Relaxed structures: P21/c As2S3(010) on R3m CsGeI3(11-20)

2 cells of As2S3(010) on 2 of CsGeI3(11-20), with [100] along [1-102]; the film is strained by +4.0% and −0.4% in the plane and −1.0% along its normal. The learned potential PET-MAD placed the film on the substrate, for up to three pairs of terminations. DFT then relaxed up to 6 Å on each side of the interface, with the rest of the substrate held and the rest of the film rigid, and the same atoms of each slab alone.

The interface (32 As, 12 Cs, 12 Ge, 36 I and 48 S atoms), relaxed in r2SCAN+rVV10:
140
Lattice="0.2331 8.5009 0 -11.9106 0 0 0 0 57.6" pbc="T T F"
I -8.738 2.799 7.027
I -2.783 2.799 7.027
Ge -8.727 0.594 8.618
Ge -2.771 0.594 8.618
I -6.011 0.033 8.703
I -0.056 0.033 8.703
Cs -11.748 4.217 9.182
Cs -5.792 4.217 9.182
I -8.765 6.309 10.933
I -2.81 6.309 10.933
I -8.875 1.965 10.998
I -2.919 1.965 10.998
I -5.892 4.215 13.039
I 0.064 4.215 13.039
Ge -8.634 4.501 13.039
Ge -2.679 4.501 13.039
Cs -5.724 8.499 13.039
Cs 0.231 8.499 13.039
I -8.901 2.07 15.143
I -2.946 2.07 15.143
I -8.785 6.321 15.105
I -2.829 6.321 15.105
Ge -8.751 0.25 17.209
Ge -2.795 0.25 17.209
Cs -5.84 4.248 17.209
Cs 0.115 4.248 17.209
I -5.775 8.465 17.209
I 0.18 8.465 17.209
I -8.901 2.07 19.275
I -2.946 2.07 19.275
I -8.785 6.321 19.313
I -2.829 6.321 19.313
I -5.892 4.215 21.378
I 0.064 4.215 21.378
Ge -8.634 4.501 21.378
Ge -2.679 4.501 21.378
Cs -5.724 8.499 21.378
Cs 0.231 8.499 21.378
I -8.785 6.321 23.444
I -2.829 6.321 23.444
I -8.901 2.07 23.482
I -2.946 2.07 23.482
Ge -8.751 0.25 25.548
Ge -2.795 0.25 25.548
Cs -5.84 4.248 25.548
Cs 0.115 4.248 25.548
I -5.775 8.465 25.548
I 0.18 8.465 25.548
I -8.809 6.095 27.438
I -2.812 6.186 27.546
I -2.901 2.079 27.644
I -8.881 2.023 27.664
Cs -11.886 0.113 29.46
Cs -5.849 0.212 29.455
I -5.874 4.399 29.883
I 0.062 4.369 29.932
Ge -2.686 4.794 29.88
Ge -8.631 4.913 29.9
I -8.6 7.246 31.199
I -2.718 7.053 31.422
S -11.426 2.318 33.463
S -11.384 6.601 33.541
S -6.065 2.351 33.566
S -5.889 6.642 33.636
As -4.445 3.841 34.249
As -1.068 3.858 34.167
As -0.996 8.109 34.328
S -8.638 4.768 34.42
As -4.295 8.097 34.408
S -8.75 0.483 34.454
S -2.745 2.622 35.229
As -10.451 1.727 35.438
S -2.636 6.866 35.427
As -7.138 1.76 35.489
As -10.347 5.96 35.458
As -7.01 5.992 35.501
S -0.029 4.441 36.096
S -0.106 0.246 36.194
S -5.419 4.467 36.207
S -5.577 0.275 36.312
S -9.062 0.192 38.246
S -8.946 4.442 38.246
S -2.536 0.21 38.407
S -2.42 4.46 38.407
As -7.352 2.941 38.986
As -7.236 7.191 38.986
As -4.009 2.967 39.081
As -3.892 7.217 39.081
S -11.737 2.063 39.225
S -11.621 6.313 39.225
S -5.721 4.189 40.063
S -5.604 8.44 40.063
As -10.033 0.837 40.211
As -9.917 5.087 40.211
As -1.459 0.817 40.305
As -1.342 5.067 40.305
S -8.434 2.322 40.88
S -8.318 6.572 40.88
S -3.047 2.32 41.048
S -2.931 6.571 41.048
S -11.416 2.379 42.992
S -11.299 6.63 42.992
S -6.037 2.366 43.157
S -5.921 6.616 43.157
As -1.098 3.881 43.737
As -0.982 8.131 43.737
As -4.446 3.86 43.832
As -4.329 8.11 43.832
S -8.741 0.492 43.979
S -8.624 4.743 43.979
S -2.735 2.641 44.815
S -2.618 6.891 44.815
As -10.449 1.722 44.956
As -7.115 1.753 45.05
As -10.332 5.972 44.956
As -6.998 6.004 45.05
S -0.129 0.229 45.631
S -0.012 4.48 45.631
S -5.537 0.241 45.802
S -5.42 4.492 45.802
S -9.019 0.115 47.82
S -8.903 4.366 47.82
S -2.483 0.124 47.931
S -2.367 4.374 47.931
As -7.314 2.849 48.555
As -3.975 2.875 48.591
As -7.197 7.099 48.555
As -3.858 7.125 48.591
S -11.686 1.987 48.826
S -11.569 6.238 48.826
S -5.677 4.097 49.594
S -5.561 8.348 49.594
As -9.985 0.745 49.772
As -9.868 4.995 49.772
As -1.459 0.727 49.85
As -1.343 4.977 49.85
S -8.371 2.227 50.465
S -3.017 2.255 50.549
S -8.255 6.477 50.465
S -2.9 6.505 50.549

The strained slab of P21/c As2S3(010) alone (32 As and 48 S atoms), relaxed in r2SCAN+rVV10:
80
Lattice="0.2331 8.5009 0 -11.9106 0 0 0 0 30.24" pbc="T T F"
S -11.409 2.395 6.588
S -11.293 6.645 6.588
S -6.053 2.426 6.693
S -5.937 6.677 6.692
As -1.063 3.894 7.306
As -0.948 8.145 7.307
As -4.429 3.884 7.398
As -4.313 8.135 7.399
S -8.742 0.542 7.53
S -8.624 4.792 7.529
S -2.735 2.65 8.368
S -2.619 6.9 8.368
As -10.443 1.759 8.541
As -10.325 6.009 8.54
As -7.122 1.787 8.591
As -7.004 6.037 8.591
S -0.134 0.271 9.216
S -0.017 4.522 9.215
S -5.525 0.293 9.339
S -5.407 4.543 9.339
S -9.028 0.146 11.346
S -8.911 4.396 11.346
S -2.502 0.163 11.506
S -2.385 4.414 11.506
As -7.318 2.895 12.085
As -7.201 7.145 12.085
As -3.974 2.921 12.18
As -3.858 7.171 12.18
S -11.703 2.017 12.325
S -11.586 6.267 12.325
S -5.686 4.143 13.162
S -5.57 8.393 13.162
As -9.999 0.791 13.31
As -9.882 5.041 13.31
As -1.424 0.771 13.405
As -1.307 5.021 13.405
S -8.4 2.276 13.979
S -8.283 6.526 13.979
S -3.013 2.274 14.148
S -2.896 6.524 14.148
S -11.381 2.333 16.092
S -11.265 6.584 16.092
S -6.003 2.32 16.256
S -5.886 6.57 16.256
As -1.064 3.834 16.837
As -0.947 8.085 16.837
As -4.411 3.814 16.931
As -4.295 8.064 16.931
S -8.706 0.446 17.078
S -8.59 4.697 17.078
S -2.7 2.595 17.914
S -2.584 6.845 17.914
As -10.414 1.675 18.055
As -7.08 1.707 18.149
As -10.298 5.926 18.055
As -6.963 5.958 18.149
S -0.094 0.183 18.73
S 0.023 4.434 18.73
S -5.502 0.195 18.901
S -5.386 4.446 18.901
S -8.985 0.069 20.919
S -8.868 4.32 20.919
S -2.449 0.078 21.03
S -2.332 4.328 21.03
As -7.279 2.803 21.654
As -3.94 2.829 21.69
As -7.163 7.053 21.654
As -3.824 7.079 21.69
S -11.651 1.941 21.925
S -11.535 6.191 21.925
S -5.643 4.051 22.693
S -5.526 8.302 22.693
As -9.95 0.699 22.872
As -1.425 0.681 22.95
As -9.834 4.949 22.872
As -1.308 4.931 22.95
S -8.337 2.181 23.564
S -2.982 2.209 23.649
S -8.22 6.431 23.564
S -2.865 6.459 23.649
